Relaxed structures: Imma Zn2SnO4(101) [spinel (111)] on P63/mmc GaS(0001)

2 cells of Zn2SnO4(101) on 6 of GaS(0001), with [1-1-1] along [1-100]; the film is strained by +2.0% and −0.6% in the plane and −0.5% along its normal. The learned potential PET-MAD placed the film on the substrate, for up to three pairs of terminations. DFT then relaxed up to 6 Å on each side of the interface, with the rest of the substrate held and the rest of the film rigid, and the same atoms of each slab alone.

The interface (36 Ga, 80 O, 36 S, 20 Sn and 40 Zn atoms), relaxed in r2SCAN+rVV10:
212
Lattice="0 6.198 0 -10.7352 0 0 0 0 60.48" pbc="T T F"
S -7.157 2.069 7.219
S -3.578 2.069 7.219
S 0 2.069 7.219
S -8.946 5.168 7.219
S -5.368 5.168 7.219
S -1.789 5.168 7.219
Ga -8.946 1.036 8.3
Ga -5.368 1.036 8.3
Ga -1.789 1.036 8.3
Ga -7.157 4.135 8.3
Ga -3.579 4.135 8.3
Ga 0 4.135 8.3
Ga -8.944 1.032 10.745
Ga -5.366 1.032 10.745
Ga -1.787 1.032 10.745
Ga -10.733 4.131 10.745
Ga -7.155 4.131 10.745
Ga -3.576 4.131 10.745
S -7.157 2.066 11.821
S -3.578 2.066 11.821
S 0 2.066 11.821
S -8.946 5.165 11.821
S -5.368 5.165 11.821
S -1.789 5.165 11.821
S -8.946 1.033 14.973
S -5.368 1.033 14.973
S -1.789 1.033 14.973
S -7.157 4.132 14.973
S -3.578 4.132 14.973
S 0 4.132 14.973
Ga -7.157 2.066 16.046
Ga -3.578 2.066 16.046
Ga 0 2.066 16.046
Ga -8.946 5.165 16.046
Ga -5.368 5.165 16.046
Ga -1.789 5.165 16.046
Ga -7.157 2.066 18.483
Ga -3.578 2.066 18.483
Ga 0 2.066 18.483
Ga -8.946 5.165 18.483
Ga -5.368 5.165 18.483
Ga -1.789 5.165 18.483
S -8.946 1.033 19.557
S -5.368 1.033 19.557
S -1.789 1.033 19.557
S -7.157 4.132 19.557
S -3.578 4.132 19.557
S 0 4.132 19.557
S -7.157 2.066 22.708
S -3.578 2.066 22.708
S 0 2.066 22.708
S -8.946 5.165 22.708
S -5.368 5.165 22.708
S -1.789 5.165 22.708
Ga -5.368 1.05 23.748
Ga -8.951 1.032 23.808
Ga -1.784 1.033 23.805
Ga -7.171 4.127 23.757
Ga -3.564 4.127 23.755
Ga -0.001 4.126 23.812
Ga -5.343 1.171 26.162
Ga -7.292 4.104 26.179
Ga -3.468 4.068 26.175
Ga -8.997 1.012 26.267
Ga -1.76 1.055 26.261
Ga -10.715 4.092 26.276
S -5.367 5.178 27.024
S -7.157 2.069 27.298
S -3.576 2.074 27.338
S -1.788 5.165 27.31
S 0 2.057 27.39
S -8.951 5.158 27.36
Zn -5.32 5.271 29.254
Zn -7.178 2.043 30.191
Zn -1.816 5.111 30.206
O -6.226 0.372 30.339
O -0.891 0.556 30.3
O -9.026 2.033 30.337
O -0.916 3.49 30.31
O -6.19 3.742 30.288
O -3.747 5.101 30.332
O -8.888 5.21 30.411
O -3.621 2.076 30.469
Zn -9.875 3.616 31.284
Sn -9.861 0.521 31.394
Sn -1.795 2.046 31.4
Zn -4.46 0.523 31.607
Sn -4.472 3.564 31.554
Sn -7.217 5.153 31.554
O -2.708 0.617 32.641
O -0.062 1.978 32.577
O -8.098 3.7 32.644
O -5.418 5.089 32.624
O -10.621 5.189 32.588
O -8.121 0.435 32.663
O -5.313 2.081 32.671
O -2.731 3.53 32.663
Zn -7.197 2.09 33.283
Zn -1.728 5.203 33.257
Zn -3.582 1.995 33.941
Zn -9.056 5.064 33.906
Zn -0.113 1.862 34.577
Zn -5.49 4.97 34.668
O -9.877 0.246 35.243
O -4.507 0.453 35.231
O -2.009 1.898 35.241
O -7.199 1.991 35.239
O -4.509 3.345 35.243
O -9.875 3.552 35.231
O -7.377 4.997 35.241
O -1.832 5.09 35.239
Zn -8.132 0.375 36.385
Sn -2.764 0.375 36.386
Sn -5.448 1.925 36.387
Sn -8.132 3.474 36.386
Zn -2.765 3.474 36.385
Sn -0.08 5.024 36.387
O -1.023 0.296 37.543
O -6.39 0.504 37.529
O -3.697 1.856 37.533
O -8.89 1.95 37.529
O -6.391 3.395 37.543
O -1.023 3.603 37.529
O -9.065 4.955 37.533
O -3.523 5.049 37.529
Zn -0.038 1.987 38.13
Zn -5.406 5.086 38.13
Zn -7.267 1.877 38.836
Zn -1.9 4.976 38.836
Zn -3.756 1.768 39.543
Zn -9.124 4.867 39.543
O -2.775 0.152 40.143
O -8.14 0.359 40.131
O -5.642 1.804 40.141
O -0.097 1.897 40.139
O -8.142 3.251 40.143
O -2.772 3.458 40.131
O -0.274 4.903 40.141
O -5.464 4.996 40.139
Sn -6.397 0.281 41.285
Zn -1.03 0.281 41.285
Sn -9.081 1.831 41.287
Zn -6.397 3.38 41.285
Sn -1.029 3.38 41.285
Sn -3.713 4.929 41.287
O -4.656 0.202 42.442
O -10.023 0.41 42.429
O -7.33 1.762 42.433
O -1.788 1.856 42.429
O -10.023 3.301 42.442
O -4.655 3.509 42.429
O -1.963 4.861 42.433
O -7.155 4.955 42.429
Zn -3.671 1.893 43.03
Zn -9.039 4.992 43.03
Zn -0.165 1.783 43.736
Zn -5.532 4.882 43.736
Zn -7.389 1.674 44.442
Zn -2.021 4.773 44.442
O -6.407 0.058 45.043
O -1.038 0.265 45.031
O -9.274 1.71 45.041
O -3.729 1.803 45.039
O -1.04 3.157 45.043
O -6.405 3.364 45.031
O -3.907 4.809 45.041
O -9.097 4.902 45.039
Sn -10.03 0.187 46.185
Zn -4.663 0.187 46.185
Sn -1.978 1.736 46.187
Zn -10.03 3.286 46.185
Sn -4.662 3.286 46.185
Sn -7.346 4.835 46.187
O -8.288 0.108 47.342
O -2.92 0.316 47.329
O -0.228 1.668 47.333
O -5.42 1.762 47.329
O -2.921 3.207 47.342
O -8.288 3.415 47.329
O -5.595 4.767 47.333
O -0.053 4.861 47.329
Zn -7.304 1.799 47.929
Zn -1.936 4.898 47.929
Zn -3.845 1.654 48.635
Zn -9.121 4.795 48.668
Zn -0.226 1.567 49.293
Zn -5.704 4.657 49.323
O -4.67 0.131 49.901
O -2.102 1.571 49.913
O -7.344 1.702 49.945
O -4.699 3.053 49.907
O -10.06 3.23 49.897
O -10.093 6.147 49.913
O -7.552 4.684 49.957
O -2.022 4.753 50.011
Zn -2.973 3.127 50.949
Sn -0.191 4.699 51.044
Sn -2.962 0.112 51.058
Sn -5.633 1.626 51.156
Sn -8.29 3.134 51.152
Zn -8.266 0.031 51.288
O -3.8 1.626 52.096
O -6.505 0.176 52.218
O -9.123 1.605 52.166
O -6.535 3.11 52.234
O -9.256 4.639 52.151
O -1.16 3.249 52.309
O -3.728 4.798 52.333
Zn -0.201 1.582 52.379
Zn -5.667 4.752 52.393
O -1.235 6.112 52.352
Zn -2.119 4.554 53.243

The strained slab of Imma Zn2SnO4(101) [spinel (111)] alone (80 O, 20 Sn and 40 Zn atoms), relaxed in r2SCAN+rVV10:
140
Lattice="0 6.198 0 -10.7352 0 0 0 0 38.4" pbc="T T F"
Zn -4.453 0.49 7.543
Zn -7.258 2.076 7.836
O -3.628 5.044 7.806
Zn -1.725 5.053 7.776
O -6.277 0.457 7.92
O -3.551 2.1 7.926
O -0.86 3.451 7.938
O -6.229 3.681 7.939
O -0.899 0.521 7.96
O -9.079 2.05 7.991
O -8.927 5.227 7.993
Zn -9.849 3.637 8.892
Sn -9.85 0.522 9.011
Sn -1.766 2.035 8.982
Sn -4.487 3.599 8.953
Sn -7.193 5.165 8.994
O -8.061 0.434 10.247
O -0.084 1.956 10.221
O -2.745 3.594 10.151
O -8.073 3.762 10.23
O -10.593 5.193 10.226
Zn -4.565 0.463 10.252
O -2.674 0.684 10.316
O -5.266 2.216 10.316
O -5.437 5.014 10.255
Zn -7.226 2.144 10.855
Zn -1.672 5.239 10.851
Zn -3.409 2.349 11.546
Zn -8.99 5.099 11.481
Zn -0.081 1.87 12.189
Zn -5.528 4.927 12.332
O -4.505 0.459 12.843
O -9.872 3.558 12.843
O -9.874 0.252 12.855
O -2.006 1.905 12.853
O -7.197 1.998 12.851
O -4.507 3.351 12.855
O -7.374 5.004 12.853
O -1.829 5.097 12.851
Zn -8.13 0.381 13.997
Sn -2.762 0.381 13.997
Sn -5.445 1.931 13.998
Sn -8.129 3.48 13.997
Zn -2.762 3.48 13.997
Sn -0.078 5.03 13.998
O -6.387 0.51 15.141
O -3.695 1.862 15.145
O -8.888 1.956 15.141
O -1.02 3.609 15.141
O -9.062 4.961 15.145
O -3.52 5.055 15.141
O -1.02 0.302 15.154
O -6.388 3.401 15.154
Zn -0.036 1.993 15.741
Zn -5.403 5.092 15.741
Zn -7.265 1.884 16.448
Zn -1.897 4.983 16.448
Zn -3.753 1.774 17.154
Zn -9.121 4.873 17.154
O -8.137 0.365 17.742
O -2.77 3.464 17.742
O -2.772 0.158 17.754
O -5.639 1.811 17.753
O -0.094 1.904 17.75
O -8.139 3.257 17.754
O -0.271 4.91 17.753
O -5.462 5.003 17.75
Sn -6.394 0.287 18.897
Zn -1.027 0.287 18.897
Sn -9.078 1.837 18.898
Zn -6.395 3.386 18.897
Sn -1.027 3.386 18.897
Sn -3.71 4.936 18.898
O -10.02 0.416 20.041
O -7.327 1.768 20.044
O -1.785 1.862 20.04
O -4.652 3.515 20.041
O -1.96 4.867 20.044
O -7.153 4.961 20.04
O -4.653 0.208 20.054
O -10.021 3.307 20.054
Zn -3.668 1.899 20.641
Zn -9.036 4.998 20.641
Zn -0.162 1.79 21.348
Zn -5.53 4.889 21.348
Zn -7.386 1.68 22.054
Zn -2.018 4.779 22.054
O -1.035 0.271 22.642
O -6.402 3.37 22.642
O -6.404 0.064 22.654
O -9.272 1.717 22.652
O -3.727 1.81 22.65
O -1.037 3.163 22.654
O -3.904 4.816 22.652
O -9.094 4.909 22.65
Sn -10.027 0.193 23.797
Zn -4.66 0.193 23.796
Sn -1.975 1.743 23.798
Zn -10.027 3.292 23.796
Sn -4.659 3.292 23.797
Sn -7.343 4.842 23.798
O -2.918 0.322 24.94
O -0.225 1.674 24.944
O -5.418 1.768 24.94
O -8.285 3.421 24.94
O -5.593 4.773 24.944
O -0.05 4.867 24.94
O -8.286 0.114 24.954
O -2.918 3.213 24.954
Zn -7.301 1.805 25.541
Zn -1.933 4.904 25.541
Zn -3.842 1.66 26.246
Zn -9.118 4.801 26.279
Zn -0.223 1.574 26.905
Zn -5.701 4.663 26.934
O -4.668 0.137 27.513
O -2.099 1.578 27.525
O -4.697 3.059 27.519
O -10.057 3.236 27.508
O -10.09 6.153 27.525
O -7.341 1.708 27.556
O -7.549 4.69 27.568
O -2.019 4.759 27.622
Zn -2.971 3.133 28.56
Sn -2.959 0.118 28.669
Sn -0.188 4.705 28.656
Sn -5.63 1.632 28.767
Sn -8.287 3.14 28.763
Zn -8.264 0.037 28.899
O -3.797 1.633 29.708
O -6.502 0.183 29.829
O -9.121 1.612 29.777
O -6.533 3.117 29.845
O -9.253 4.645 29.763
O -1.157 3.255 29.92
O -3.726 4.805 29.944
Zn -0.198 1.588 29.99
Zn -5.664 4.759 30.005
O -1.232 6.118 29.963
Zn -2.117 4.56 30.855
